Relaxed structures from a DFT study of SiMe3F adsorbed on bare Cu(111)

They can include metastable forms and reference structures, such as a clean host or a free molecule. Learned potentials proposed many of the starting structures, and made any amorphous part.

A slab (C3Cu64FH9Si), relaxed in r2SCAN+rVV10 with the first 32 atoms held:
78
Lattice="10.07 0 0 -5.035 8.7209 0 0 0 27" pbc="T T F"
Cu 0 1.454 5
Cu 2.518 1.454 5
Cu 5.035 1.454 5
Cu 7.553 1.454 5
Cu -1.259 3.634 5
Cu 1.259 3.634 5
Cu 3.776 3.634 5
Cu 6.294 3.634 5
Cu -2.518 5.814 5
Cu 0 5.814 5
Cu 2.518 5.814 5
Cu 5.035 5.814 5
Cu -3.776 7.994 5
Cu -1.259 7.994 5
Cu 1.259 7.994 5
Cu 3.776 7.994 5
Cu 1.259 0.727 7.056
Cu 3.776 0.727 7.056
Cu 6.294 0.727 7.056
Cu 8.811 0.727 7.056
Cu 0 2.907 7.056
Cu 2.518 2.907 7.056
Cu 5.035 2.907 7.056
Cu 7.553 2.907 7.056
Cu -1.259 5.087 7.056
Cu 1.259 5.087 7.056
Cu 3.776 5.087 7.056
Cu 6.294 5.087 7.056
Cu -2.518 7.267 7.056
Cu 0 7.267 7.056
Cu 2.518 7.267 7.056
Cu 5.035 7.267 7.056
Cu 2.478 0.022 9.093
Cu 4.998 0.023 9.094
Cu 7.518 0.022 9.095
Cu 10.033 0.022 9.095
Cu 1.221 2.201 9.094
Cu 3.739 2.202 9.096
Cu 6.257 2.202 9.098
Cu 8.775 2.2 9.095
Cu -0.037 4.386 9.109
Cu 2.482 4.381 9.095
Cu 4.998 4.382 9.098
Cu 7.515 4.381 9.096
Cu -1.292 6.559 9.108
Cu 1.217 6.559 9.107
Cu 3.741 6.562 9.094
Cu 6.256 6.563 9.094
Cu -0.046 1.479 11.127
Cu 2.471 1.481 11.128
Cu 4.988 1.484 11.127
Cu 7.506 1.481 11.129
Cu -1.312 3.652 11.12
Cu 1.22 3.652 11.12
Cu 3.732 3.659 11.13
Cu 6.245 3.66 11.132
Cu -2.576 5.839 11.119
Cu 2.482 5.839 11.119
Cu 4.989 5.841 11.131
Cu -3.825 8.021 11.126
Cu -1.31 8.031 11.116
Cu 1.216 8.03 11.116
Cu 3.733 8.021 11.127
Cu -0.047 5.842 11.164
F -0.055 5.704 13.588
H -1.598 8.404 13.714
H 1.419 8.441 13.715
H -2.505 7.147 14.56
H 2.357 7.203 14.556
C -1.623 7.79 14.622
C 1.461 7.826 14.621
Si -0.069 6.793 14.803
H -1.756 8.467 15.47
H 1.581 8.505 15.47
H -0.933 5.138 16.415
H 0.833 5.154 16.408
C -0.056 5.786 16.361
H -0.058 6.427 17.245

A slab (C3Cu64FH9Si), relaxed in r2SCAN+rVV10 with the first 32 atoms held:
78
Lattice="10.07 0 0 -5.035 8.7209 0 0 0 27" pbc="T T F"
Cu 0 1.454 5
Cu 2.518 1.454 5
Cu 5.035 1.454 5
Cu 7.553 1.454 5
Cu -1.259 3.634 5
Cu 1.259 3.634 5
Cu 3.776 3.634 5
Cu 6.294 3.634 5
Cu -2.518 5.814 5
Cu 0 5.814 5
Cu 2.518 5.814 5
Cu 5.035 5.814 5
Cu -3.776 7.994 5
Cu -1.259 7.994 5
Cu 1.259 7.994 5
Cu 3.776 7.994 5
Cu 1.259 0.727 7.056
Cu 3.776 0.727 7.056
Cu 6.294 0.727 7.056
Cu 8.811 0.727 7.056
Cu 0 2.907 7.056
Cu 2.518 2.907 7.056
Cu 5.035 2.907 7.056
Cu 7.553 2.907 7.056
Cu -1.259 5.087 7.056
Cu 1.259 5.087 7.056
Cu 3.776 5.087 7.056
Cu 6.294 5.087 7.056
Cu -2.518 7.267 7.056
Cu 0 7.267 7.056
Cu 2.518 7.267 7.056
Cu 5.035 7.267 7.056
Cu 2.478 0.022 9.092
Cu 4.999 0.023 9.093
Cu 7.518 0.022 9.095
Cu 10.032 0.022 9.095
Cu 1.221 2.201 9.094
Cu 3.739 2.202 9.097
Cu 6.258 2.202 9.098
Cu 8.775 2.2 9.095
Cu -0.037 4.386 9.109
Cu 2.482 4.381 9.097
Cu 4.998 4.382 9.097
Cu 7.515 4.381 9.097
Cu -1.291 6.559 9.107
Cu 1.218 6.559 9.107
Cu 3.74 6.563 9.094
Cu 6.256 6.563 9.094
Cu -0.046 1.479 11.129
Cu 2.471 1.48 11.129
Cu 4.988 1.484 11.127
Cu 7.507 1.481 11.131
Cu -1.311 3.653 11.121
Cu 1.219 3.651 11.12
Cu 3.732 3.659 11.131
Cu 6.246 3.661 11.131
Cu -2.574 5.84 11.12
Cu 2.482 5.84 11.121
Cu 4.988 5.841 11.13
Cu -3.824 8.023 11.125
Cu -1.31 8.031 11.111
Cu 1.218 8.03 11.116
Cu 3.732 8.021 11.129
Cu -0.047 5.842 11.164
F 0.056 5.741 13.589
H 4.473 0.069 13.745
H -2.84 6.802 13.802
H 0.984 8.433 14.519
C -0.1 8.341 14.631
H -2.706 5.272 14.676
C -2.442 6.333 14.709
Si -0.607 6.567 14.829
H 4.634 0.213 15.498
H -2.955 6.782 15.564
H -0.15 4.744 16.428
C 0.105 5.803 16.363
H 1.194 5.888 16.373
H -0.277 6.295 17.26

A slab (C3Cu64FH9Si), relaxed in r2SCAN+rVV10 with the first 32 atoms held:
78
Lattice="10.07 0 0 -5.035 8.7209 0 0 0 27" pbc="T T F"
Cu 0 1.454 5
Cu 2.518 1.454 5
Cu 5.035 1.454 5
Cu 7.553 1.454 5
Cu -1.259 3.634 5
Cu 1.259 3.634 5
Cu 3.776 3.634 5
Cu 6.294 3.634 5
Cu -2.518 5.814 5
Cu 0 5.814 5
Cu 2.518 5.814 5
Cu 5.035 5.814 5
Cu -3.776 7.994 5
Cu -1.259 7.994 5
Cu 1.259 7.994 5
Cu 3.776 7.994 5
Cu 1.259 0.727 7.056
Cu 3.776 0.727 7.056
Cu 6.294 0.727 7.056
Cu 8.811 0.727 7.056
Cu 0 2.907 7.056
Cu 2.518 2.907 7.056
Cu 5.035 2.907 7.056
Cu 7.553 2.907 7.056
Cu -1.259 5.087 7.056
Cu 1.259 5.087 7.056
Cu 3.776 5.087 7.056
Cu 6.294 5.087 7.056
Cu -2.518 7.267 7.056
Cu 0 7.267 7.056
Cu 2.518 7.267 7.056
Cu 5.035 7.267 7.056
Cu 2.479 0.021 9.094
Cu 4.997 0.022 9.096
Cu 7.518 0.022 9.095
Cu 10.034 0.022 9.095
Cu 1.222 2.2 9.095
Cu 3.739 2.201 9.097
Cu 6.257 2.202 9.099
Cu 8.775 2.2 9.095
Cu -0.038 4.387 9.108
Cu 2.482 4.38 9.092
Cu 4.999 4.382 9.096
Cu 7.515 4.381 9.097
Cu -1.292 6.56 9.109
Cu 1.216 6.56 9.106
Cu 3.741 6.563 9.092
Cu 6.256 6.564 9.094
Cu -0.046 1.479 11.129
Cu 2.471 1.481 11.13
Cu 4.988 1.482 11.131
Cu 7.507 1.481 11.131
Cu -1.311 3.652 11.12
Cu 1.218 3.653 11.119
Cu 3.733 3.659 11.126
Cu 6.245 3.66 11.131
Cu -2.577 5.84 11.119
Cu 2.482 5.84 11.111
Cu 4.987 5.841 11.13
Cu -3.824 8.022 11.128
Cu -1.31 8.033 11.12
Cu 1.216 8.03 11.117
Cu 3.733 8.021 11.124
Cu -0.046 5.841 11.165
F -0.25 5.88 13.58
H 2.476 7.354 13.744
H 2.428 4.34 13.772
H 1.16 3.445 14.616
C 1.847 7.409 14.64
H 1.226 8.304 14.553
C 1.806 4.325 14.675
Si 0.81 5.882 14.82
H 2.472 4.2 15.532
H 2.51 7.54 15.5
H -0.884 5.041 16.402
C -0.233 5.916 16.354
H -0.863 6.808 16.376
H 0.388 5.922 17.252

A slab (C3Cu64FH9Si), relaxed in r2SCAN+rVV10 with the first 32 atoms held:
78
Lattice="10.07 0 0 -5.035 8.7209 0 0 0 27" pbc="T T F"
Cu 0 1.454 5
Cu 2.518 1.454 5
Cu 5.035 1.454 5
Cu 7.553 1.454 5
Cu -1.259 3.634 5
Cu 1.259 3.634 5
Cu 3.776 3.634 5
Cu 6.294 3.634 5
Cu -2.518 5.814 5
Cu 0 5.814 5
Cu 2.518 5.814 5
Cu 5.035 5.814 5
Cu -3.776 7.994 5
Cu -1.259 7.994 5
Cu 1.259 7.994 5
Cu 3.776 7.994 5
Cu 1.259 0.727 7.056
Cu 3.776 0.727 7.056
Cu 6.294 0.727 7.056
Cu 8.811 0.727 7.056
Cu 0 2.907 7.056
Cu 2.518 2.907 7.056
Cu 5.035 2.907 7.056
Cu 7.553 2.907 7.056
Cu -1.259 5.087 7.056
Cu 1.259 5.087 7.056
Cu 3.776 5.087 7.056
Cu 6.294 5.087 7.056
Cu -2.518 7.267 7.056
Cu 0 7.267 7.056
Cu 2.518 7.267 7.056
Cu 5.035 7.267 7.056
Cu 2.486 0.018 9.107
Cu 4.993 0.018 9.108
Cu 7.515 0.022 9.094
Cu 10.031 0.022 9.092
Cu 1.22 2.202 9.093
Cu 3.739 2.203 9.096
Cu 6.258 2.202 9.095
Cu 8.773 2.202 9.095
Cu -0.038 4.381 9.094
Cu 2.48 4.381 9.098
Cu 4.998 4.381 9.097
Cu 7.516 4.379 9.095
Cu -1.296 6.567 9.108
Cu 1.222 6.561 9.096
Cu 3.739 6.562 9.097
Cu 6.255 6.56 9.095
Cu -0.05 1.482 11.124
Cu 2.466 1.49 11.117
Cu 4.992 1.489 11.12
Cu 7.506 1.48 11.129
Cu -1.306 3.659 11.129
Cu 1.21 3.661 11.128
Cu 3.729 3.663 11.13
Cu 6.247 3.66 11.132
Cu -2.57 5.831 11.117
Cu -0.041 5.832 11.121
Cu 2.472 5.839 11.13
Cu 4.985 5.838 11.128
Cu -3.834 8.02 11.114
Cu 1.222 8.02 11.121
Cu 3.727 8.022 11.126
Cu -1.307 8.021 11.165
F -1.234 7.94 13.599
H 2.171 1.859 13.734
H -4.356 7.964 13.673
H -3.728 6.524 14.481
H 3.686 2.04 14.623
C -3.846 7.607 14.575
C 2.699 1.573 14.652
Si -2.209 8.45 14.803
H 5.561 7.802 15.423
H 2.146 2 15.493
H -1.243 6.841 16.402
C -1.368 7.925 16.371
H -0.379 8.381 16.457
H -1.951 8.22 17.247

A slab (C3Cu64FH9Si), relaxed in rev-vdW-DF2 with the first 32 atoms held:
78
Lattice="10.204 0 0 -5.102 8.8369 0 0 0 27.3591" pbc="T T F"
Cu 0 1.473 5.066
Cu 2.551 1.473 5.066
Cu 5.102 1.473 5.066
Cu 7.653 1.473 5.066
Cu -1.276 3.682 5.066
Cu 1.276 3.682 5.066
Cu 3.826 3.682 5.066
Cu 6.378 3.682 5.066
Cu -2.551 5.891 5.066
Cu 0 5.891 5.066
Cu 2.551 5.891 5.066
Cu 5.102 5.891 5.066
Cu -3.826 8.1 5.066
Cu -1.276 8.1 5.066
Cu 1.276 8.1 5.066
Cu 3.826 8.1 5.066
Cu 1.276 0.737 7.15
Cu 3.826 0.737 7.15
Cu 6.378 0.737 7.15
Cu 8.928 0.737 7.15
Cu 0 2.946 7.15
Cu 2.551 2.946 7.15
Cu 5.102 2.946 7.15
Cu 7.653 2.946 7.15
Cu -1.276 5.155 7.15
Cu 1.276 5.155 7.15
Cu 3.826 5.155 7.15
Cu 6.378 5.155 7.15
Cu -2.551 7.364 7.15
Cu 0 7.364 7.15
Cu 2.552 7.364 7.15
Cu 5.102 7.364 7.15
Cu 2.516 0.02 9.212
Cu 5.069 0.021 9.212
Cu 7.622 0.02 9.213
Cu 10.171 0.02 9.214
Cu 1.242 2.228 9.214
Cu 3.793 2.229 9.215
Cu 6.344 2.229 9.216
Cu 8.896 2.228 9.215
Cu -0.033 4.441 9.224
Cu 2.518 4.437 9.215
Cu 5.069 4.438 9.217
Cu 7.619 4.437 9.216
Cu -1.306 6.644 9.222
Cu 1.239 6.644 9.222
Cu 3.794 6.647 9.214
Cu 6.343 6.648 9.214
Cu -0.04 1.495 11.277
Cu 2.511 1.496 11.277
Cu 5.061 1.498 11.276
Cu 7.613 1.497 11.277
Cu -1.32 3.7 11.272
Cu 1.24 3.7 11.272
Cu 3.788 3.705 11.279
Cu 6.335 3.705 11.28
Cu -2.598 5.914 11.27
Cu -0.04 5.916 11.298
Cu 2.518 5.914 11.269
Cu 5.062 5.915 11.28
Cu -3.868 8.124 11.275
Cu -1.318 8.131 11.264
Cu 1.237 8.13 11.262
Cu 3.788 8.124 11.275
F -0.015 5.774 13.943
H -1.591 8.447 13.973
H 1.47 8.504 13.961
H -2.484 7.249 14.939
H 2.414 7.333 14.911
C -1.593 7.896 14.929
C 1.502 7.949 14.914
Si -0.027 6.904 15.133
H -1.699 8.637 15.737
H 1.593 8.689 15.725
C -0.002 5.95 16.737
H -0.88 5.293 16.82
H 0.9 5.323 16.808
H -0.007 6.632 17.601

A slab (C3Cu64FH9Si), relaxed in vdW-DF2 with the first 32 atoms held:
78
Lattice="10.6168 0 0 -5.3084 9.1944 0 0 0 28.4661" pbc="T T F"
Cu 0 1.533 5.271
Cu 2.655 1.533 5.271
Cu 5.308 1.533 5.271
Cu 7.963 1.533 5.271
Cu -1.327 3.831 5.271
Cu 1.327 3.831 5.271
Cu 3.981 3.831 5.271
Cu 6.636 3.831 5.271
Cu -2.655 6.13 5.271
Cu 0 6.13 5.271
Cu 2.655 6.13 5.271
Cu 5.308 6.13 5.271
Cu -3.981 8.428 5.271
Cu -1.327 8.428 5.271
Cu 1.327 8.428 5.271
Cu 3.981 8.428 5.271
Cu 1.327 0.766 7.439
Cu 3.981 0.766 7.439
Cu 6.636 0.766 7.439
Cu 9.289 0.766 7.439
Cu 0 3.065 7.439
Cu 2.655 3.065 7.439
Cu 5.308 3.065 7.439
Cu 7.963 3.065 7.439
Cu -1.327 5.363 7.439
Cu 1.327 5.363 7.439
Cu 3.981 5.363 7.439
Cu 6.636 5.363 7.439
Cu -2.655 7.662 7.439
Cu 0 7.662 7.439
Cu 2.655 7.662 7.439
Cu 5.308 7.662 7.439
Cu 2.628 0.015 9.583
Cu 5.285 0.017 9.581
Cu 7.943 0.015 9.584
Cu 10.594 0.015 9.587
Cu 1.303 2.313 9.587
Cu 3.958 2.314 9.587
Cu 6.613 2.314 9.588
Cu 9.268 2.313 9.587
Cu -0.023 4.614 9.596
Cu 2.632 4.611 9.588
Cu 5.285 4.612 9.589
Cu 7.939 4.61 9.588
Cu -1.349 6.907 9.591
Cu 1.302 6.907 9.592
Cu 3.959 6.91 9.586
Cu 6.611 6.91 9.586
Cu -0.023 1.546 11.744
Cu 2.63 1.548 11.743
Cu 5.284 1.55 11.741
Cu 7.94 1.548 11.742
Cu -1.354 3.842 11.739
Cu 1.308 3.841 11.739
Cu 3.959 3.845 11.746
Cu 6.611 3.846 11.746
Cu -2.684 6.144 11.735
Cu 2.638 6.145 11.736
Cu 5.285 6.145 11.747
Cu -4.006 8.443 11.741
Cu 3.959 8.443 11.743
Cu -1.354 8.451 11.723
Cu 1.306 8.451 11.724
Cu -0.024 6.147 11.756
F 0.002 6.117 14.586
H -1.742 8.706 14.63
H 1.349 8.925 14.648
H -2.567 7.459 15.571
H 2.328 7.824 15.622
C -1.722 8.153 15.574
C 1.389 8.384 15.598
Si -0.092 7.243 15.793
H -1.879 8.873 16.383
H 1.419 9.126 16.402
C -0.033 6.282 17.408
H -0.868 5.58 17.478
H 0.895 5.711 17.493
H -0.091 6.958 18.267
